Relaxed point defects in Sc2Ti2O7 (C2/m)

Each is one defect in a periodic cell, named by the atoms that it adds and removes. Nearby atoms may have rearranged, and its site needn't be the most stable one. Unless it was free, the lattice is the bulk crystal's, which may come from another functional.

Rh in place of one Ti atom (O42RhSc12Ti11, charge +3, atomic moments summing to 1.8 μB), loosely relaxed in HSE06:
66
Lattice="-0.9268 8.8922 5.0868 -0.9268 -8.8922 5.0868 9.5466 4.4461 -0.0084" pbc="T T T"
O 1.257 1.479 1.033
O 4.462 2.89 1.018
O 3.243 -0.002 1.406
O 6.596 4.441 1.353
Rh 1.324 -0.009 1.972
Ti 4.386 4.404 2.002
O -0.393 -0.015 2.429
O 5.896 -0.022 2.506
O 2.717 4.483 2.601
Ti 1.007 -4.452 3.097
Ti 4.251 0.005 3.098
Ti 7.179 4.435 3.114
Ti 0.986 4.452 3.109
O 1.942 0.013 3.641
O 8.417 0.008 3.712
O 5.297 4.429 3.705
O 8.435 8.884 3.716
O 7.424 2.93 4.029
O 7.434 5.937 4.04
O 4.194 7.343 4.024
O 0.986 -2.914 4.059
O 7.331 -2.905 4.05
O 4.096 -1.486 4.104
O 4.117 1.5 4.102
O 0.989 2.913 4.065
O 0.955 -5.966 4.167
O 0.954 5.971 4.171
Sc 2.336 -7.198 4.98
Sc 8.517 -1.588 5.01
Sc 2.352 7.187 4.986
Sc 8.522 10.483 5.009
Sc 5.449 11.681 5.049
Sc -0.907 -2.777 5.114
Sc 5.425 -2.778 5.063
Sc -0.899 2.768 5.114
Sc 5.43 2.757 5.128
Sc 5.453 6.127 5.115
Sc 2.249 -1.752 5.174
Sc 2.26 1.755 5.186
O 3.531 -2.981 6.087
O 0.361 -1.55 6.136
O 6.683 -1.51 6.066
O 6.727 1.522 6.069
O 0.374 1.554 6.145
O 3.554 2.948 6.116
O 3.562 6.022 6.121
O 0.348 7.385 6.14
O 6.73 7.367 6.073
O 6.688 10.398 6.061
O 2.456 -0.007 6.412
O 5.635 4.447 6.437
O -0.742 -4.46 6.476
O -0.761 4.454 6.475
Ti 0.319 -0.001 7.102
Ti 6.695 0 7.073
Ti 3.501 4.484 7.109
Ti 6.715 8.89 7.064
O -1.377 0.015 7.646
O 4.992 0.03 7.625
O 1.779 4.416 7.624
Ti 3.288 -0.002 8.119
Ti 6.452 4.459 8.144
O 1.172 -0.009 8.8
O 4.319 4.466 8.793
O 3.243 1.543 9.111
O 6.42 2.934 9.149

Rh in place of one Ti atom (O42RhSc12Ti11, charge +2, atomic moments summing to 0.8 μB), loosely relaxed in HSE06:
66
Lattice="-0.9268 8.8922 5.0868 -0.9268 -8.8922 5.0868 9.5466 4.4461 -0.0084" pbc="T T T"
O 1.28 1.505 1.02
O 4.462 2.908 1.013
O 3.294 -0.001 1.385
O 6.588 4.442 1.356
Rh 1.343 -0.005 1.962
Ti 4.4 4.421 2.007
O 9.095 4.447 2.405
O 5.89 -0.019 2.516
O 2.716 4.472 2.586
Ti 1.002 -4.457 3.1
Ti 4.228 0.004 3.091
Ti 7.257 4.438 3.1
Ti 0.991 4.457 3.106
O 1.966 0.01 3.678
O 8.412 0.002 3.716
O 5.301 4.434 3.697
O 8.424 8.89 3.719
O 4.19 7.352 4.039
O 0.958 -5.972 4.142
O 0.978 -2.928 4.076
O 7.327 -2.906 4.052
O 4.112 -1.497 4.098
O 4.132 1.508 4.095
O 0.98 2.926 4.078
O 7.388 2.935 4.068
O 7.402 5.934 4.081
O 0.958 5.977 4.139
Sc 2.321 -7.202 5.007
Sc 8.536 -1.612 5.037
Sc 2.33 7.194 5.011
Sc 8.541 10.505 5.036
Sc -0.921 -2.785 5.113
Sc 5.42 -2.775 5.068
Sc 2.244 -1.724 5.14
Sc 2.252 1.725 5.148
Sc -0.914 2.779 5.114
Sc 5.43 2.766 5.11
Sc 5.449 6.113 5.101
Sc 5.441 11.678 5.056
O 3.523 -2.961 6.091
O 0.347 -1.544 6.128
O 6.681 -1.511 6.073
O 0.36 1.548 6.135
O 6.714 1.524 6.082
O 3.537 2.938 6.105
O 3.547 5.991 6.106
O 0.362 7.368 6.122
O 6.715 7.364 6.082
O 6.682 10.396 6.066
O 2.445 -0.007 6.419
O 5.627 4.443 6.442
O -0.748 -4.463 6.48
O -0.766 4.456 6.48
Ti 0.316 -0.001 7.101
Ti 6.688 0.002 7.078
Ti 3.494 4.465 7.104
Ti 6.703 8.885 7.071
O -1.385 0.014 7.647
O 4.981 0.019 7.62
O 1.776 4.419 7.629
Ti 3.276 -0.003 8.127
Ti 6.444 4.457 8.148
O 1.164 -0.007 8.797
O 4.316 4.46 8.797
O 3.243 1.535 9.121
O 6.417 2.932 9.152

Rh in place of one Ti atom (O42RhSc12Ti11, charge +1), loosely relaxed in HSE06:
66
Lattice="-0.9268 8.8922 5.0868 -0.9268 -8.8922 5.0868 9.5466 4.4461 -0.0084" pbc="T T T"
O 1.291 1.507 1.028
O 4.453 2.902 1.02
O 3.336 -0.006 1.369
O 6.534 4.447 1.353
Rh 1.361 -0.004 1.965
Ti 4.438 4.431 2.017
O 5.893 -0.019 2.53
O 9.085 4.437 2.482
O 2.722 4.472 2.577
Ti 7.427 4.441 3.045
Ti 1.006 -4.463 3.096
Ti 4.217 -0.003 3.093
Ti 1.01 4.464 3.096
O 2.005 0.004 3.682
O 8.416 -0.009 3.717
O 5.27 4.437 3.707
O 8.42 8.903 3.721
O 4.193 7.368 4.049
O 0.961 -5.979 4.135
O 0.977 -2.929 4.07
O 7.335 -2.915 4.068
O 4.122 -1.513 4.088
O 4.143 1.507 4.089
O 0.981 2.93 4.071
O 7.359 2.911 4.057
O 0.962 5.983 4.132
O 7.371 5.964 4.068
Sc 2.313 -7.209 5.03
Sc 2.324 7.202 5.025
Sc 5.417 -2.786 5.085
Sc 2.241 -1.715 5.126
Sc 8.548 -1.626 5.057
Sc 2.25 1.717 5.124
Sc 8.611 1.676 5.08
Sc -0.927 2.769 5.086
Sc 5.451 2.785 5.071
Sc 5.468 6.096 5.064
Sc 8.554 10.516 5.057
Sc 5.437 11.687 5.078
O 3.512 -2.938 6.1
O 0.342 -1.538 6.116
O 6.685 -1.506 6.071
O 0.352 1.543 6.118
O 6.716 1.533 6.092
O 3.526 2.935 6.093
O 3.541 5.977 6.09
O 0.376 7.37 6.123
O 6.714 7.356 6.095
O 6.685 10.392 6.068
O 2.439 -0.002 6.421
O 5.629 4.44 6.45
O -0.75 -4.46 6.477
O -0.757 4.454 6.479
Ti 0.315 0.001 7.093
Ti 6.689 0.012 7.082
Ti 3.501 4.456 7.091
Ti 6.691 8.876 7.078
O -1.385 0.011 7.648
O 4.976 0.021 7.607
O 1.784 4.421 7.638
Ti 3.275 0.004 8.132
Ti 6.443 4.453 8.156
O 1.165 -0.002 8.789
O 4.321 4.457 8.793
O 3.245 1.537 9.13
O 6.421 2.933 9.167

Rh in place of one Ti atom (O42RhSc12Ti11, atomic moments summing to 0.9 μB), loosely relaxed in HSE06:
66
Lattice="-0.9268 8.8922 5.0868 -0.9268 -8.8922 5.0868 9.5466 4.4461 -0.0084" pbc="T T T"
O 1.248 1.426 0.846
O 4.45 2.902 1.016
O 3.35 -0.007 1.402
O 6.544 4.437 1.36
Rh 1.368 -0.01 2.009
Ti 4.445 4.428 2.015
O 5.89 -0.005 2.544
O 2.723 4.424 2.548
O -0.458 -0.009 2.561
Ti 1.002 -4.428 3.081
Ti 4.198 0.001 3.12
Ti 1.015 4.426 3.081
Ti 7.437 4.443 3.059
O 8.427 0.003 3.706
O 5.255 4.445 3.718
O 8.431 8.887 3.707
O 2.071 0.012 3.824
O 7.318 -2.905 4.043
O 0.99 -5.932 4.111
O 0.98 -2.893 4.056
O 4.157 -1.531 4.093
O 4.177 1.532 4.094
O 0.982 2.901 4.073
O 7.353 2.91 4.075
O 0.993 5.934 4.099
O 7.357 5.976 4.08
O 4.181 7.37 4.069
Sc 2.267 7.214 5.045
Sc 8.576 10.551 5.048
Sc 2.262 -7.22 5.054
Sc 5.426 -2.795 5.091
Sc 2.249 -1.674 5.121
Sc 8.58 -1.665 5.054
Sc 2.254 1.679 5.124
Sc 8.617 1.671 5.08
Sc -0.927 2.774 5.089
Sc 5.457 2.791 5.081
Sc 5.455 6.106 5.071
Sc 5.427 11.682 5.079
O 0.315 7.47 5.903
O 3.521 -2.934 6.112
O 0.343 -1.541 6.127
O 6.7 -1.529 6.081
O 0.347 1.542 6.133
O 6.721 1.525 6.1
O 3.534 2.928 6.111
O 3.527 5.976 6.084
O 6.709 7.369 6.099
O 6.691 10.409 6.073
O -0.743 -4.471 6.459
O 2.439 -0.003 6.473
O -0.753 4.466 6.46
O 5.628 4.452 6.454
Ti 0.319 -0.001 7.104
Ti 6.692 -0.005 7.082
Ti 3.498 4.459 7.088
Ti 6.678 8.893 7.083
O -1.389 0.002 7.646
O 4.981 0.004 7.617
O 1.779 4.461 7.613
Ti 3.276 0.004 8.163
Ti 6.44 4.45 8.156
O 1.161 -0.001 8.798
O 4.31 4.453 8.797
O 3.237 1.535 9.148
O 6.389 2.908 9.128

Rh in place of one Ti atom (O42RhSc12Ti11, charge -1, atomic moments summing to 1.9 μB), loosely relaxed in HSE06:
66
Lattice="-0.9268 8.8922 5.0868 -0.9268 -8.8922 5.0868 9.5466 4.4461 -0.0084" pbc="T T T"
O 4.422 2.954 0.979
O 1.361 1.813 1.13
O 3.341 -0.003 1.313
O 6.506 4.446 1.339
Rh 1.327 -0.001 1.842
Ti 4.431 4.469 1.993
O 9.034 4.449 2.377
O 5.837 -0.026 2.502
O 2.715 4.498 2.538
Ti 0.996 -4.455 3.045
Ti 7.442 4.448 3.014
Ti 4.109 -0.005 3.082
Ti 1.003 4.453 3.053
O 8.397 0.013 3.695
O 5.243 4.45 3.699
O 8.414 8.88 3.698
O 2.132 0.004 3.824
O 0.929 -6.014 3.976
O 4.168 -1.552 4.044
O 4.188 1.536 4.047
O 7.361 2.917 4.042
O 0.934 6.019 3.973
O 0.992 -2.982 4.117
O 7.36 -2.934 4.092
O 0.997 2.982 4.131
O 7.358 5.972 4.054
O 4.172 7.375 4.081
Sc 5.452 2.792 5.049
Sc 2.215 -7.185 5.076
Sc -0.93 -6.089 5.102
Sc 5.43 -2.782 5.077
Sc 2.24 -1.657 5.067
Sc 2.247 1.656 5.071
Sc 8.61 1.672 5.059
Sc 5.443 6.094 5.058
Sc 2.223 7.181 5.073
Sc 8.611 7.219 5.065
Sc 8.613 10.533 5.099
Sc 5.423 11.68 5.081
O 3.505 5.914 6.042
O 3.536 -2.885 6.108
O 0.324 -1.51 6.073
O 6.677 -1.501 6.077
O 0.327 1.508 6.08
O 6.699 1.544 6.085
O 3.554 2.889 6.1
O 6.686 7.344 6.094
O 6.669 10.393 6.078
O 0.438 7.078 6.211
O -0.773 -4.421 6.447
O -0.777 4.417 6.445
O 5.629 4.443 6.447
O 2.421 -0.004 6.485
Ti 0.315 -0.002 7.088
Ti 6.666 0.017 7.081
Ti 3.499 4.417 7.073
Ti 6.624 8.873 7.086
O 4.959 0.031 7.625
O 1.79 4.387 7.621
O 8.15 4.441 7.63
Ti 3.247 0.009 8.18
Ti 6.442 4.445 8.167
O 1.125 -0.002 8.807
O 4.33 4.447 8.781
O 3.223 1.543 9.157
O 6.427 2.934 9.184

Rh in place of one Ti atom (O42RhSc12Ti11, charge -2, atomic moments summing to 0.9 μB), relaxed in HSE06:
66
Lattice="-0.9268 8.8922 5.0868 -0.9268 -8.8922 5.0868 9.5466 4.4461 -0.0084" pbc="T T T"
O 4.406 2.979 0.979
O 1.407 2.002 1.23
O 3.381 -0.004 1.283
O 6.488 4.451 1.329
Rh 1.341 0.001 1.673
Ti 4.428 4.492 1.995
O 9.026 4.452 2.269
O 5.823 -0.041 2.527
O 2.708 4.554 2.533
Ti 0.992 -4.464 3.035
Ti 0.994 4.457 3.042
Ti 7.476 4.452 2.972
Ti 4.054 -0.007 3.08
O 8.389 0.021 3.699
O 5.214 4.452 3.705
O 8.4 8.868 3.702
O 2.149 0.003 3.818
O 0.9 -6.041 3.938
O 0.905 6.035 3.939
O 4.165 -1.572 4.021
O 4.188 1.553 4.02
O 7.373 2.926 4.023
O 7.366 5.967 4.036
O 7.376 -2.945 4.118
O 4.164 7.37 4.092
O 1.003 -3.022 4.153
O 1.006 3.016 4.164
Sc 2.236 -1.641 5.045
Sc 2.242 1.637 5.046
Sc 8.601 1.672 5.049
Sc 5.452 2.8 5.033
Sc 2.162 -7.174 5.123
Sc 5.433 -2.777 5.074
Sc 5.433 6.084 5.053
Sc 2.169 7.171 5.112
Sc 8.598 7.216 5.059
Sc 5.417 11.675 5.088
Sc -0.899 -6.085 5.154
Sc -0.907 6.081 5.162
O 3.488 5.888 6.038
O 3.543 -2.861 6.109
O 0.316 -1.499 6.053
O 6.662 -1.494 6.094
O 0.317 1.494 6.06
O 6.676 1.552 6.077
O 3.558 2.873 6.091
O 6.664 7.332 6.092
O 6.652 10.387 6.1
O 0.481 6.899 6.302
O -0.797 4.374 6.448
O -0.803 -4.38 6.45
O 2.415 -0.003 6.495
O 5.624 4.44 6.452
Ti 0.315 -0.004 7.085
Ti 6.648 0.029 7.092
Ti 3.504 4.396 7.071
Ti 6.599 8.861 7.103
O 4.941 0.042 7.639
O 1.798 4.336 7.641
O 8.14 4.435 7.618
Ti 3.218 0.009 8.203
Ti 6.44 4.44 8.184
O 1.108 -0.003 8.805
O 4.335 4.444 8.783
O 3.214 1.545 9.173
O 6.436 2.937 9.208

Rh in place of one Ti atom (O42RhSc12Ti11, charge -3), loosely relaxed in HSE06:
66
Lattice="-0.9268 8.8922 5.0868 -0.9268 -8.8922 5.0868 9.5466 4.4461 -0.0084" pbc="T T T"
O 4.406 3.008 0.986
O 3.469 -0.003 1.263
O 1.479 2.075 1.303
O 6.505 4.455 1.348
Rh 1.406 0.024 1.485
Ti 4.447 4.498 2.023
O 9.07 4.487 2.155
O 5.814 -0.044 2.607
O 2.722 4.613 2.555
Ti 7.564 4.461 2.943
Ti 0.998 -4.486 3.05
Ti 3.933 -0.006 3.098
Ti 1.009 4.469 3.065
O 8.407 0.01 3.724
O 5.22 4.443 3.733
O 8.411 8.87 3.719
O 0.887 -6.077 3.93
O 0.888 6.057 3.946
O 4.145 -1.61 3.995
O 2.188 0 3.987
O 4.172 1.589 3.992
O 7.437 2.938 4.01
O 7.41 5.96 4.041
O 7.373 -2.931 4.111
O 4.2 7.361 4.116
O 1.036 -3.062 4.195
O 1.037 3.053 4.215
Sc 5.468 2.793 5.022
Sc 2.148 -7.195 5.141
Sc 5.442 -2.766 5.07
Sc 2.257 -1.66 5.102
Sc 2.264 1.652 5.107
Sc 8.623 1.655 5.056
Sc 5.455 6.073 5.075
Sc 2.148 7.192 5.135
Sc 8.609 7.236 5.084
Sc 5.427 11.678 5.117
Sc -0.857 -6.139 5.202
Sc -0.878 6.126 5.219
O 3.496 5.868 6.047
O 0.332 -1.512 6.077
O 6.677 -1.507 6.121
O 0.328 1.5 6.084
O 6.692 1.538 6.059
O 3.618 2.854 6.13
O 6.667 7.345 6.105
O 3.595 -2.835 6.161
O 6.648 10.4 6.153
O 0.533 6.864 6.366
O -0.791 -4.387 6.473
O 2.433 -0.002 6.549
O -0.766 4.386 6.461
O 5.655 4.437 6.472
Ti 0.342 -0.008 7.103
Ti 6.667 0.024 7.105
Ti 3.518 4.393 7.093
Ti 6.548 8.863 7.157
O -1.385 -0.022 7.644
O 4.962 0.049 7.644
O 1.811 4.282 7.652
Ti 3.237 0.004 8.244
Ti 6.465 4.437 8.205
O 1.158 -0.01 8.793
O 4.342 4.45 8.802
O 3.24 1.544 9.206
O 6.426 2.923 9.217
